Relaxed surfaces of PtB (R-3m)

Miller indices refer to the conventional cell with roughly a = 3.1 Å, c = 17.1 Å. A slab's termination, or an adsorbate's site, needn't be the most stable one. Unless it was free, the lattice is the bulk crystal's, which may come from another functional.

A (0001) slab (4 B and 4 Pt atoms), relaxed in RPBE:
8
Lattice="3.1084 0 0 -1.5542 2.6919 0 0 0 23.2851" pbc="T T F"
Pt 0 0 7.187
B 1.554 0.897 8.29
B 0 0 9.334
Pt 1.554 0.897 10.445
Pt 0 1.795 12.84
B 0 0 13.951
B 0 1.795 14.995
Pt 0 0 16.098

A (0001) slab with OH added as an adsorbate (16 B, 1 H, 1 O and 16 Pt atoms), relaxed in RPBE with the first 16 atoms held:
34
Lattice="6.2168 0 0 -3.1084 5.3839 0 0 0 23.2851" pbc="T T F"
Pt 0 0 5.937
Pt 3.108 0 5.937
Pt -1.554 2.692 5.937
Pt 1.554 2.692 5.937
B 1.554 0.897 7.04
B 4.663 0.897 7.04
B 0 3.589 7.04
B 3.108 3.589 7.04
B 0 0 8.084
B 3.108 0 8.084
B -1.554 2.692 8.084
B 1.554 2.692 8.084
Pt 1.554 0.897 9.195
Pt 4.663 0.897 9.195
Pt 0 3.589 9.195
Pt 3.108 3.589 9.195
Pt 0.01 1.811 11.573
Pt 3.087 1.782 11.609
Pt -1.535 4.487 11.573
Pt 1.546 4.482 11.655
B 0.02 0.012 12.657
B 4.662 2.692 12.656
B 1.536 2.7 12.78
B -0.002 5.364 12.78
B 0.018 1.766 13.724
B 3.143 1.814 13.727
B -1.57 4.516 13.724
B 1.404 4.4 13.827
Pt -1.513 2.716 14.79
Pt 3.004 5.324 14.782
Pt 3.063 0.06 14.931
Pt 1.584 2.623 14.931
O 2.253 1.301 16.661
H 1.517 0.876 17.133

A (0001) slab with OH added as an adsorbate (16 B, 1 H, 1 O and 16 Pt atoms), relaxed in RPBE with the first 16 atoms held:
34
Lattice="6.2168 0 0 -3.1084 5.3839 0 0 0 23.2851" pbc="T T F"
Pt 0 0 5.937
Pt 3.108 0 5.937
Pt -1.554 2.692 5.937
Pt 1.554 2.692 5.937
B 1.554 0.897 7.04
B 4.663 0.897 7.04
B 0 3.589 7.04
B 3.108 3.589 7.04
B 0 0 8.084
B 3.108 0 8.084
B -1.554 2.692 8.084
B 1.554 2.692 8.084
Pt 1.554 0.897 9.195
Pt 4.663 0.897 9.195
Pt 0 3.589 9.195
Pt 3.108 3.589 9.195
Pt 3.108 1.789 11.493
Pt 0 1.784 11.64
Pt -1.56 4.484 11.649
Pt 1.56 4.484 11.649
B 3.108 0.052 12.689
B 1.606 2.657 12.687
B 4.611 2.657 12.687
B 3.108 5.377 12.863
B 3.108 1.795 13.685
B 0 1.707 13.774
B -1.637 4.528 13.789
B 1.637 4.528 13.789
Pt -1.5 2.714 14.808
Pt 1.5 2.714 14.808
Pt 0 5.326 14.809
Pt 0 0.001 15.093
O 3.108 5.346 17.107
H 0 0.865 17.466

A (0001) slab with OH added as an adsorbate (16 B, 1 H, 1 O and 16 Pt atoms), relaxed in RPBE with the first 16 atoms held:
34
Lattice="6.2168 0 0 -3.1084 5.3839 0 0 0 23.2851" pbc="T T F"
Pt 0 0 5.937
Pt 3.108 0 5.937
Pt -1.554 2.692 5.937
Pt 1.554 2.692 5.937
B 1.554 0.897 7.04
B 4.663 0.897 7.04
B 0 3.589 7.04
B 3.108 3.589 7.04
B 0 0 8.084
B 3.108 0 8.084
B -1.554 2.692 8.084
B 1.554 2.692 8.084
Pt 1.554 0.897 9.195
Pt 4.663 0.897 9.195
Pt 0 3.589 9.195
Pt 3.108 3.589 9.195
Pt 0.006 1.791 11.586
Pt 3.102 1.791 11.586
Pt -1.554 4.494 11.586
Pt 1.554 4.487 11.642
B 0 0 12.744
B 3.109 0 12.744
B -1.554 2.692 12.656
B 1.554 2.692 12.744
B 0.024 1.781 13.731
B 3.085 1.781 13.731
B -1.554 4.514 13.731
B 1.554 4.487 13.799
Pt -1.554 2.692 14.78
Pt 1.554 2.722 14.884
Pt 0.026 5.369 14.884
Pt 3.083 5.369 14.884
O 1.554 0.897 16.403
H 1.554 0.897 17.373

A (0001) slab with O2H added as an adsorbate (16 B, 1 H, 2 O and 16 Pt atoms), relaxed in RPBE with the first 16 atoms held:
35
Lattice="6.2168 0 0 -3.1084 5.3839 0 0 0 23.2851" pbc="T T F"
Pt 0 0 5.937
Pt 3.108 0 5.937
Pt -1.554 2.692 5.937
Pt 1.554 2.692 5.937
B 1.554 0.897 7.04
B 4.663 0.897 7.04
B 0 3.589 7.04
B 3.108 3.589 7.04
B 0 0 8.084
B 3.108 0 8.084
B -1.554 2.692 8.084
B 1.554 2.692 8.084
Pt 1.554 0.897 9.195
Pt 4.663 0.897 9.195
Pt 0 3.589 9.195
Pt 3.108 3.589 9.195
Pt -0.003 1.774 11.625
Pt 3.1 1.788 11.561
Pt -1.571 4.49 11.621
Pt 1.572 4.495 11.624
B -1.525 2.708 12.724
B 1.513 2.716 12.725
B 0 5.333 12.724
B 3.109 5.379 12.815
B 3.12 1.796 13.608
B -0.003 1.827 13.8
B -1.531 4.464 13.798
B 1.524 4.466 13.806
Pt 3.106 0.12 14.857
Pt 1.663 2.625 14.859
Pt 4.565 2.633 14.867
Pt 0.021 0.012 14.953
O 3.046 1.765 16.345
O 3.02 5.35 16.963
H 0.675 0.391 17.395

A (0001) slab with O2H added as an adsorbate (16 B, 1 H, 2 O and 16 Pt atoms), relaxed in RPBE with the first 16 atoms held:
35
Lattice="6.2168 0 0 -3.1084 5.3839 0 0 0 23.2851" pbc="T T F"
Pt 0 0 5.937
Pt 3.108 0 5.937
Pt -1.554 2.692 5.937
Pt 1.554 2.692 5.937
B 1.554 0.897 7.04
B 4.663 0.897 7.04
B 0 3.589 7.04
B 3.108 3.589 7.04
B 0 0 8.084
B 3.108 0 8.084
B -1.554 2.692 8.084
B 1.554 2.692 8.084
Pt 1.554 0.897 9.195
Pt 4.663 0.897 9.195
Pt 0 3.589 9.195
Pt 3.108 3.589 9.195
Pt -0.006 1.779 11.605
Pt 3.135 1.798 11.591
Pt -1.578 4.471 11.638
Pt 1.584 4.502 11.601
B 1.569 2.695 12.64
B 3.12 0 12.656
B 6.207 0.009 12.837
B 4.667 2.667 12.792
B -0.046 1.733 13.741
B 3.217 1.825 13.756
B -1.634 4.494 13.765
B 1.655 4.546 13.771
Pt 1.552 2.675 14.751
Pt -0.014 5.363 14.781
Pt -1.491 2.739 14.962
Pt 0.044 0.042 15.052
O 0.283 0.039 16.881
O -1.09 3.15 16.883
H -1.645 3.919 17.163
